Relaxed crystal structures

ZnAl2Te4 (Pc), relaxed in r2SCAN:
{"group": "Pn", "cell": {"a": 8.521, "b": 7.328, "c": 7.004, "beta": 89.85}, "sites": [["Zn", "2a", 0.25, 0.3379, 0], ["Al", "2a", 0.4989, 0.8246, -0.0016], ["Al", "2a", 0.7474, 0.3325, -0.0006], ["Te", "2a", 0.0002, 0.8387, 0.3594], ["Te", "2a", 0.4978, 0.8418, 0.3755], ["Te", "2a", 0.2606, 0.3278, 0.3807], ["Te", "2a", 0.7362, 0.3207, 0.377]]}

ZnAl2Te4 (I-42m), relaxed in r2SCAN:
{"group": "I-42m", "cell": {"a": 5.949, "c": 12.221}, "sites": [["Zn", "2a", 0, 0, 0], ["Al", "4d", 0, 0.5, 0.25], ["Te", "8i", 0.2638, 0.2638, 0.1191]]}

ZnAl2Te4 (C2221), relaxed in r2SCAN:
{"group": "C222_1", "cell": {"a": 10.494, "b": 9.974, "c": 8.615}, "sites": [["Zn", "4a", 0.8349, 0, 0], ["Al", "4a", 0.1652, 0, 0], ["Al", "4b", 0, 0.3329, 0.25], ["Te", "8c", 0.0025, 0.2025, -0.0122], ["Te", "8c", 0.1902, 0.5119, 0.2519]]}

ZnAl2Te4 (Cmc21), relaxed in r2SCAN:
{"group": "Cmc2_1", "cell": {"a": 8.392, "b": 14.794, "c": 7.008}, "sites": [["Zn", "4a", 0, 0.8371, 0], ["Al", "8b", 0.2467, 0.0799, -0.0012], ["Te", "4a", 0, 0.3335, 0.3618], ["Te", "4a", 0, 0.8252, 0.3805], ["Te", "8b", 0.2653, 0.0872, 0.3756]]}
